Relaxed structures: P42/mnm MgF2(100) on C2/m AlNbO4(20-1)

4 cells of MgF2(100) on 2 of AlNbO4(20-1), with [012] along [010]; the film is strained by +1.4% and −1.6% in the plane and +0.0% along its normal. The learned potential PET-MAD placed the film on the substrate, for up to three pairs of terminations. DFT then relaxed up to 6 Å on each side of the interface, with the rest of the substrate held and the rest of the film rigid, and the same atoms of each slab alone.

The interface (16 Al, 64 F, 32 Mg, 16 Nb and 64 O atoms), relaxed in r2SCAN+rVV10:
192
Lattice="-7.5097 0 0 1.8774 -7.3836 0 0 0 53.76" pbc="T T F"
O -5.631 -2.272 6.609
O -1.877 -2.272 6.609
Nb -3.753 -2.345 7.329
Nb 0.002 -2.345 7.329
O -3.755 -3.888 8.225
O 0 -3.888 8.225
O -3.758 -1.013 8.491
O -0.003 -1.013 8.491
O -5.632 -5.715 9.158
O -1.877 -5.715 9.158
Al -3.755 -5.312 9.378
Al 0 -5.312 9.378
Al -5.631 -7.33 10.058
Al -1.876 -7.33 10.058
O -3.754 -7.007 10.257
O 0 -7.007 10.257
O -3.755 -4.444 10.966
O 0 -4.444 10.966
O -3.756 -1.551 11.011
O -0.001 -1.551 11.011
O -5.633 -6.41 11.849
O -1.878 -6.41 11.849
Nb -3.755 -2.963 12.107
Nb 0 -2.963 12.107
Nb -3.755 -6.312 12.398
Nb 0 -6.312 12.398
O -5.632 -2.881 12.668
O -1.877 -2.881 12.668
O -3.755 -4.827 13.524
O 0 -4.827 13.524
O -5.632 -0.344 13.495
O -1.877 -0.344 13.495
O -3.755 -2.322 14.197
O 0 -2.322 14.197
Al -5.632 -1.953 14.374
Al -1.877 -1.953 14.374
Al -3.755 -4.02 15.182
Al 0 -4.02 15.182
O -5.632 -3.651 15.358
O -1.877 -3.651 15.358
O -5.632 -1.147 16.031
O -1.877 -1.147 16.031
O -3.755 -5.629 16.06
O 0 -5.629 16.06
O -3.755 -3.093 16.889
O 0 -3.093 16.889
Nb -3.755 -7.042 17.164
Nb 0 -7.042 17.164
Nb -5.632 -2.976 17.441
Nb -1.877 -2.976 17.441
O -5.632 -6.924 17.716
O -1.877 -6.924 17.716
O -5.632 -4.388 18.545
O -1.877 -4.388 18.545
O -5.632 -1.487 18.574
O -1.877 -1.487 18.574
O -3.755 -6.366 19.247
O 0 -6.366 19.247
Al -5.632 -5.997 19.423
Al -1.877 -5.997 19.423
Al -5.632 -0.681 20.231
Al -1.877 -0.681 20.231
O -3.755 -0.312 20.407
O 0 -0.312 20.407
O -5.632 -5.191 21.08
O -1.877 -5.191 21.08
O -5.632 -2.29 21.11
O -1.877 -2.29 21.11
O -3.759 -7.142 21.942
O 0.004 -7.142 21.933
Nb -5.641 -3.701 22.212
Nb -1.871 -3.703 22.213
Nb -5.635 -7.041 22.494
Nb -1.876 -7.041 22.485
O -3.755 -3.607 22.754
O -0.003 -3.573 22.757
O -5.654 -5.558 23.635
O -1.861 -5.551 23.623
O -3.746 -1.087 23.554
O -0.007 -1.049 23.628
O -5.633 -3 24.319
O -1.879 -2.996 24.35
Al -3.759 -2.714 24.507
Al 0.004 -2.64 24.577
Al -5.654 -4.691 25.224
Al -1.855 -4.703 25.23
O -3.764 -4.341 25.431
O 0.007 -4.249 25.451
O -3.838 -1.672 26.038
O 0.066 -1.58 26.21
O -1.714 -6.18 26.285
O -5.789 -6.113 26.387
Nb -3.748 -0.337 27.181
Nb -0.055 -0.218 27.345
O -3.702 -7.367 27.872
O -1.963 -0.56 28.063
F 0.461 -5.231 29.039
F -1.913 -3.401 28.968
F -4.26 -1.69 28.999
F -7.313 -0.072 29.5
Mg -2.536 -1.8 29.8
Mg -5.275 -0.242 29.914
Mg -0.449 -3.874 30.005
Mg -5.674 -5.645 30.238
F -3.805 -5.799 30.714
F -3.366 -0.182 30.767
F -6.154 -3.864 30.895
F -0.908 -2.105 30.884
F -1.237 -4.92 31.429
F -3.548 -3.004 31.372
F -5.923 -1.175 31.477
F 1.069 -6.68 31.641
Mg -3.002 -4.684 32.244
Mg -0.736 -6.606 32.349
Mg -5.292 -2.837 32.316
Mg -0.193 -1.049 32.371
F -2.485 -6.381 33.179
F -4.759 -4.565 33.154
F 0.441 -2.704 33.238
F -1.981 -0.887 33.206
F -2.182 -3.619 33.721
F -4.517 -1.764 33.75
F -5.007 -7.33 33.778
F 0.126 -5.483 33.775
Mg -5.6 -5.648 34.64
Mg -0.437 -3.802 34.64
Mg -2.784 -1.956 34.64
Mg -5.131 -0.11 34.64
F -3.855 -5.83 35.533
F -6.201 -3.984 35.533
F -1.038 -2.138 35.533
F -3.385 -0.292 35.533
F 1.074 -6.754 36.038
F -1.273 -4.908 36.038
F -3.62 -3.062 36.038
F -5.967 -1.216 36.038
Mg -0.671 -6.571 36.932
Mg -3.018 -4.725 36.932
Mg -5.365 -2.879 36.932
Mg -0.202 -1.033 36.932
F -2.417 -6.388 37.826
F -4.764 -4.542 37.826
F 0.399 -2.696 37.826
F -1.947 -0.85 37.826
F -4.998 -7.31 38.332
F 0.165 -5.464 38.332
F -2.182 -3.618 38.332
F -4.529 -1.772 38.332
Mg -5.6 -5.648 39.227
Mg -0.437 -3.802 39.227
Mg -2.784 -1.956 39.227
Mg -5.131 -0.11 39.227
F -3.855 -5.83 40.12
F -6.201 -3.984 40.12
F -1.038 -2.138 40.12
F -3.385 -0.292 40.12
F 1.074 -6.754 40.625
F -1.273 -4.908 40.625
F -3.62 -3.062 40.625
F -5.967 -1.216 40.625
Mg -0.671 -6.571 41.519
Mg -3.018 -4.725 41.519
Mg -5.365 -2.879 41.519
Mg -0.202 -1.033 41.519
F -2.418 -6.386 42.416
F -4.765 -4.54 42.416
F 0.398 -2.695 42.416
F -1.949 -0.849 42.416
F -5.004 -7.315 42.939
F 0.159 -5.469 42.939
F -2.188 -3.623 42.939
F -4.535 -1.777 42.939
Mg -5.598 -5.646 43.826
Mg -0.435 -3.8 43.826
Mg -2.782 -1.954 43.826
Mg -5.129 -0.108 43.826
F -3.834 -5.809 44.704
F -6.181 -3.963 44.704
F -1.018 -2.118 44.704
F -3.365 -0.272 44.704
F 1.131 -6.68 45.31
F -1.216 -4.834 45.31
F -3.562 -2.988 45.31
F -5.909 -1.142 45.31
Mg -0.707 -6.612 46.153
Mg -3.053 -4.766 46.153
Mg -5.4 -2.92 46.153
Mg -0.237 -1.074 46.153
F -2.249 -6.159 47.148
F -4.596 -4.313 47.148
F 0.567 -2.467 47.148
F -1.78 -0.622 47.148

The strained slab of P42/mnm MgF2(100) alone (64 F and 32 Mg atoms), relaxed in r2SCAN+rVV10:
96
Lattice="-7.5097 0 0 1.8774 -7.3836 0 0 0 32" pbc="T T F"
F -4.851 -7.101 6.951
F 0.312 -5.256 6.951
F -2.034 -3.41 6.951
F -4.381 -1.564 6.951
Mg -5.642 -5.691 7.923
Mg -0.479 -3.845 7.923
Mg -2.825 -1.999 7.923
Mg -5.172 -0.153 7.923
F -3.802 -5.756 8.763
F -6.149 -3.91 8.763
F -0.986 -2.065 8.763
F -3.333 -0.219 8.763
F 1.09 -6.73 9.377
F -1.257 -4.884 9.377
F -3.603 -3.038 9.377
F -5.95 -1.192 9.377
Mg -0.676 -6.569 10.245
Mg -3.022 -4.723 10.245
Mg -5.369 -2.877 10.245
Mg -0.206 -1.032 10.245
F -2.429 -6.394 11.137
F -4.776 -4.548 11.137
F 0.387 -2.702 11.137
F -1.96 -0.856 11.137
F -5.008 -7.314 11.666
F 0.155 -5.468 11.666
F -2.192 -3.622 11.666
F -4.538 -1.776 11.666
Mg -5.606 -5.65 12.561
Mg -0.444 -3.804 12.561
Mg -2.79 -1.958 12.561
Mg -5.137 -0.112 12.561
F -3.861 -5.832 13.454
F -6.208 -3.986 13.454
F -1.045 -2.14 13.454
F -3.392 -0.295 13.454
F 1.067 -6.757 13.959
F -1.279 -4.911 13.959
F -3.626 -3.065 13.959
F -5.973 -1.219 13.959
Mg -0.678 -6.573 14.853
Mg -3.024 -4.727 14.853
Mg -5.371 -2.881 14.853
Mg -0.208 -1.035 14.853
F -2.423 -6.391 15.747
F -4.77 -4.545 15.747
F 0.393 -2.699 15.747
F -1.954 -0.853 15.747
F -5.005 -7.312 16.253
F 0.158 -5.467 16.253
F -2.188 -3.621 16.253
F -4.535 -1.775 16.253
Mg -5.606 -5.65 17.148
Mg -0.444 -3.804 17.148
Mg -2.79 -1.958 17.148
Mg -5.137 -0.112 17.148
F -3.861 -5.832 18.041
F -6.208 -3.986 18.041
F -1.045 -2.14 18.041
F -3.392 -0.295 18.041
F 1.067 -6.757 18.546
F -1.279 -4.911 18.546
F -3.626 -3.065 18.546
F -5.973 -1.219 18.546
Mg -0.678 -6.573 19.44
Mg -3.024 -4.727 19.44
Mg -5.371 -2.881 19.44
Mg -0.208 -1.035 19.44
F -2.425 -6.389 20.337
F -4.772 -4.543 20.337
F 0.391 -2.697 20.337
F -1.955 -0.851 20.337
F -5.01 -7.317 20.86
F 0.153 -5.471 20.86
F -2.194 -3.626 20.86
F -4.541 -1.78 20.86
Mg -5.604 -5.649 21.747
Mg -0.441 -3.803 21.747
Mg -2.788 -1.957 21.747
Mg -5.135 -0.111 21.747
F -3.841 -5.812 22.625
F -6.188 -3.966 22.625
F -1.025 -2.12 22.625
F -3.371 -0.274 22.625
F 1.125 -6.683 23.232
F -1.222 -4.837 23.232
F -3.569 -2.991 23.232
F -5.915 -1.145 23.232
Mg -0.713 -6.614 24.074
Mg -3.06 -4.768 24.074
Mg -5.407 -2.922 24.074
Mg -0.244 -1.076 24.074
F -2.256 -6.162 25.07
F -4.603 -4.316 25.07
F 0.56 -2.47 25.07
F -1.786 -0.624 25.07
